Relaxed structures: P63mc GaN(10-10) on Pnma Sr2Si(001)

5 cells of GaN(10-10) on 2 of Sr2Si(001), with [0001] along [010]; the film is strained by +1.7% and −1.2% in the plane and −0.3% along its normal. The learned potential PET-MAD placed the film on the substrate, for up to three pairs of terminations. DFT then relaxed up to 6 Å on each side of the interface, with the rest of the substrate held and the rest of the film rigid, and the same atoms of each slab alone.

The interface (70 Ga, 70 N, 20 Si and 40 Sr atoms), relaxed in r2SCAN+rVV10:
200
Lattice="5.1204 0 0 0 16.1815 0 0 0 56" pbc="T T F"
Sr 3.841 3.73 7.145
Sr 3.841 11.821 7.145
Sr 1.273 7.057 7.777
Sr 1.273 15.148 7.777
Si 1.279 2.076 7.926
Si 1.279 10.166 7.926
Sr 3.838 1.156 9.513
Sr 3.838 9.247 9.513
Si 3.834 6.065 9.566
Si 3.834 14.156 9.566
Sr 1.278 4.011 10.357
Sr 1.278 12.102 10.357
Sr 1.283 8.001 11.81
Sr 1.283 16.092 11.81
Si 3.84 2.051 12.518
Si 3.84 10.142 12.518
Sr 3.84 5.275 12.755
Sr 3.84 13.366 12.755
Sr 1.28 2.816 14.243
Sr 1.28 10.907 14.243
Si 1.28 6.04 14.48
Si 1.28 14.13 14.48
Sr 3.84 0.155 15.175
Sr 3.84 8.246 15.175
Sr 3.84 4.2 16.602
Sr 3.84 12.291 16.602
Si 1.28 1.994 17.298
Si 1.28 10.085 17.298
Sr 1.28 6.861 17.535
Sr 1.28 14.952 17.535
Sr 3.84 1.23 19.023
Sr 3.84 9.32 19.023
Si 3.84 6.096 19.26
Si 3.84 14.187 19.26
Sr 1.28 3.891 19.955
Sr 1.28 11.981 19.955
Sr 1.28 7.936 21.383
Sr 1.28 16.027 21.383
Si 3.84 2.051 22.078
Si 3.84 10.142 22.078
Sr 3.84 5.275 22.315
Sr 3.84 13.366 22.315
Sr 1.28 2.816 23.803
Sr 1.28 10.907 23.803
Si 1.28 6.04 24.04
Si 1.28 14.13 24.04
Sr 3.875 0.135 24.748
Sr 3.858 8.26 24.741
Sr 3.726 3.844 26.345
Sr 3.794 11.81 26.466
Si 1.163 1.879 26.843
Si 1.267 9.903 26.825
Sr 1.342 14.869 26.941
Sr 1.328 6.815 26.959
Si 3.731 13.943 28.793
Si 3.608 5.935 29.157
Sr 1.045 4.084 29.275
Sr 5.003 0.527 29.411
Sr 1.159 12.318 29.469
Sr 0.249 8.709 29.599
Ga 3.217 13.963 31.274
Ga 3.128 7.297 31.398
N 1.231 0.985 31.533
Ga 3.238 4.351 31.467
N 1.244 10.674 31.5
N 1.323 4.231 31.646
N 1.254 7.5 31.582
N 1.3 13.876 31.561
Ga 3.105 10.696 31.782
Ga 3.034 1.01 31.892
N 3.855 9.032 32.318
Ga 0.676 2.637 32.438
N 3.848 2.647 32.378
Ga 0.669 5.873 32.414
N 3.841 12.332 32.4
Ga 0.688 15.468 32.394
N 3.848 15.546 32.372
N 3.856 5.859 32.506
Ga 0.695 9.058 32.506
Ga 0.663 12.329 32.469
N 1.278 2.596 34.303
Ga 3.217 2.641 34.293
N 1.276 5.847 34.309
Ga 3.208 5.845 34.291
Ga 3.23 9.044 34.26
N 1.291 9.085 34.33
N 1.282 12.301 34.314
Ga 3.22 12.331 34.267
N 1.28 15.544 34.277
Ga 3.223 15.52 34.268
N 3.838 10.687 35.149
Ga 0.667 0.978 35.176
N 3.835 0.983 35.15
Ga 0.671 4.233 35.177
N 3.846 4.225 35.186
Ga 0.668 7.445 35.19
N 3.847 7.466 35.182
Ga 0.663 10.697 35.199
Ga 0.677 13.932 35.181
N 3.85 13.928 35.172
N 1.281 0.986 37.026
Ga 3.227 0.983 37.019
N 1.281 4.222 37.026
Ga 3.227 4.22 37.019
N 1.281 7.459 37.026
Ga 3.227 7.456 37.019
N 1.281 10.695 37.026
Ga 3.227 10.692 37.019
N 1.281 13.931 37.026
Ga 3.227 13.928 37.019
Ga 0.667 2.603 37.929
N 3.841 2.603 37.921
Ga 0.667 5.84 37.929
N 3.841 5.839 37.921
Ga 0.667 9.076 37.929
N 3.841 9.075 37.921
Ga 0.667 12.312 37.929
N 3.841 12.312 37.921
Ga 0.667 15.549 37.929
N 3.841 15.548 37.921
N 1.281 2.604 39.775
Ga 3.227 2.601 39.768
N 1.281 5.84 39.775
Ga 3.227 5.838 39.768
N 1.281 9.077 39.775
Ga 3.227 9.074 39.768
N 1.281 12.313 39.775
Ga 3.227 12.31 39.768
N 1.281 15.549 39.775
Ga 3.227 15.547 39.768
Ga 0.667 0.985 40.678
N 3.841 0.985 40.67
Ga 0.667 4.222 40.678
N 3.841 4.221 40.67
Ga 0.667 7.458 40.678
N 3.841 7.457 40.67
Ga 0.667 10.694 40.678
N 3.841 10.694 40.67
Ga 0.667 13.931 40.678
N 3.841 13.93 40.67
N 1.281 0.986 42.524
Ga 3.227 0.983 42.516
N 1.281 4.222 42.524
Ga 3.227 4.22 42.516
N 1.281 7.459 42.524
Ga 3.227 7.456 42.516
N 1.281 10.695 42.524
Ga 3.227 10.692 42.516
N 1.281 13.931 42.524
Ga 3.227 13.928 42.516
Ga 0.667 2.603 43.426
N 3.841 2.603 43.419
Ga 0.667 5.84 43.426
N 3.841 5.839 43.419
Ga 0.667 9.076 43.426
N 3.841 9.075 43.419
Ga 0.667 12.312 43.426
N 3.841 12.312 43.419
Ga 0.667 15.549 43.426
N 3.841 15.548 43.419
N 1.291 2.602 45.272
Ga 3.243 2.602 45.275
N 1.291 5.838 45.272
Ga 3.243 5.838 45.275
N 1.291 9.074 45.272
Ga 3.243 9.074 45.275
N 1.291 12.311 45.272
Ga 3.243 12.31 45.275
N 1.291 15.547 45.272
Ga 3.243 15.547 45.275
Ga 0.652 0.984 46.12
Ga 0.652 4.22 46.12
Ga 0.652 7.457 46.12
Ga 0.652 10.693 46.12
Ga 0.652 13.929 46.12
N 3.838 0.983 46.164
N 3.838 4.22 46.164
N 3.838 7.456 46.164
N 3.838 10.692 46.164
N 3.838 13.929 46.164
N 1.308 0.983 48.023
N 1.308 4.22 48.023
N 1.308 7.456 48.023
N 1.308 10.692 48.023
N 1.308 13.928 48.023
Ga 3.247 0.984 48.09
Ga 3.247 4.22 48.09
Ga 3.247 7.456 48.09
Ga 3.247 10.692 48.09
Ga 3.247 13.929 48.09
Ga 0.515 2.601 48.628
Ga 0.515 5.838 48.628
Ga 0.515 9.074 48.628
Ga 0.515 12.31 48.628
Ga 0.515 15.547 48.628
N 3.842 2.601 48.88
N 3.842 5.838 48.88
N 3.842 9.074 48.88
N 3.842 12.31 48.88
N 3.842 15.546 48.88

The strained slab of P63mc GaN(10-10) alone (70 Ga and 70 N atoms), relaxed in r2SCAN+rVV10:
140
Lattice="5.1204 0 0 0 16.1815 0 0 0 30.72" pbc="T T F"
N 1.292 0.986 6.711
N 1.292 4.223 6.711
N 1.292 7.459 6.711
N 1.292 10.695 6.711
N 1.292 13.932 6.711
Ga 3.088 0.986 6.942
Ga 3.088 4.223 6.942
Ga 3.088 7.459 6.942
Ga 3.088 10.695 6.942
Ga 3.088 13.931 6.942
Ga 0.698 2.604 7.488
Ga 0.698 5.841 7.488
Ga 0.698 9.077 7.488
Ga 0.698 12.313 7.488
Ga 0.698 15.55 7.488
N 3.878 2.604 7.559
N 3.878 5.841 7.559
N 3.878 9.077 7.559
N 3.878 12.313 7.559
N 3.878 15.55 7.559
N 1.288 2.605 9.423
N 1.288 5.841 9.423
N 1.288 9.077 9.423
N 1.288 12.314 9.423
N 1.288 15.55 9.423
Ga 3.22 2.604 9.457
Ga 3.22 5.841 9.457
Ga 3.22 9.077 9.457
Ga 3.22 12.313 9.457
Ga 3.22 15.55 9.457
Ga 0.69 0.987 10.306
N 3.859 0.986 10.311
Ga 0.69 4.223 10.306
N 3.859 4.222 10.311
Ga 0.69 7.459 10.306
N 3.859 7.459 10.311
Ga 0.69 10.696 10.306
N 3.859 10.695 10.311
Ga 0.69 13.932 10.306
N 3.859 13.931 10.311
N 1.29 0.988 12.165
Ga 3.237 0.986 12.157
N 1.29 4.225 12.165
Ga 3.237 4.222 12.157
N 1.29 7.461 12.165
Ga 3.237 7.458 12.157
N 1.29 10.697 12.165
Ga 3.237 10.694 12.157
N 1.29 13.934 12.165
Ga 3.237 13.931 12.157
Ga 0.677 2.606 13.067
N 3.851 2.605 13.06
Ga 0.677 5.842 13.067
N 3.851 5.841 13.06
Ga 0.677 9.078 13.067
N 3.851 9.078 13.06
Ga 0.677 12.315 13.067
N 3.851 12.314 13.06
Ga 0.677 15.551 13.067
N 3.851 15.55 13.06
N 1.29 2.606 14.913
Ga 3.237 2.604 14.906
N 1.29 5.843 14.913
Ga 3.237 5.84 14.906
N 1.29 9.079 14.913
Ga 3.237 9.076 14.906
N 1.29 12.315 14.913
Ga 3.237 12.312 14.906
Ga 3.237 15.549 14.906
N 1.29 15.552 14.913
Ga 0.677 0.988 15.816
N 3.851 0.987 15.808
Ga 0.677 4.224 15.816
N 3.851 4.223 15.808
Ga 0.677 7.46 15.816
N 3.851 7.459 15.808
Ga 0.677 10.697 15.816
N 3.851 10.696 15.808
Ga 0.677 13.933 15.816
N 3.851 13.932 15.808
N 1.29 0.988 17.662
Ga 3.237 0.986 17.655
N 1.29 4.225 17.662
Ga 3.237 4.222 17.655
N 1.29 7.461 17.662
Ga 3.237 7.458 17.655
N 1.29 10.697 17.662
Ga 3.237 10.694 17.655
N 1.29 13.934 17.662
Ga 3.237 13.931 17.655
Ga 0.677 2.606 18.565
N 3.851 2.605 18.557
Ga 0.677 5.842 18.565
N 3.851 5.841 18.557
Ga 0.677 9.078 18.565
N 3.851 9.078 18.557
Ga 0.677 12.315 18.565
N 3.851 12.314 18.557
Ga 0.677 15.551 18.565
N 3.851 15.55 18.557
N 1.3 2.604 20.41
Ga 3.252 2.604 20.414
N 1.3 5.84 20.41
Ga 3.252 5.84 20.414
N 1.3 9.077 20.41
Ga 3.252 9.076 20.414
N 1.3 12.313 20.41
Ga 3.252 12.313 20.414
N 1.3 15.549 20.41
Ga 3.252 15.549 20.414
Ga 0.662 0.986 21.259
N 3.848 0.986 21.302
Ga 0.662 4.223 21.259
N 3.848 4.222 21.302
Ga 0.662 7.459 21.259
N 3.848 7.458 21.302
Ga 0.662 10.695 21.259
N 3.848 10.694 21.302
Ga 0.662 13.932 21.259
N 3.848 13.931 21.302
N 1.318 0.985 23.162
Ga 3.257 0.986 23.229
N 1.318 4.222 23.162
Ga 3.257 4.222 23.229
N 1.318 7.458 23.162
Ga 3.257 7.458 23.229
N 1.318 10.694 23.162
Ga 3.257 10.695 23.229
N 1.318 13.931 23.162
Ga 3.257 13.931 23.229
Ga 0.524 2.604 23.766
Ga 0.524 5.84 23.766
Ga 0.524 9.076 23.766
Ga 0.524 12.312 23.766
Ga 0.524 15.549 23.766
N 3.851 2.603 24.018
N 3.851 5.84 24.018
N 3.851 9.076 24.018
N 3.851 12.312 24.018
N 3.851 15.549 24.018
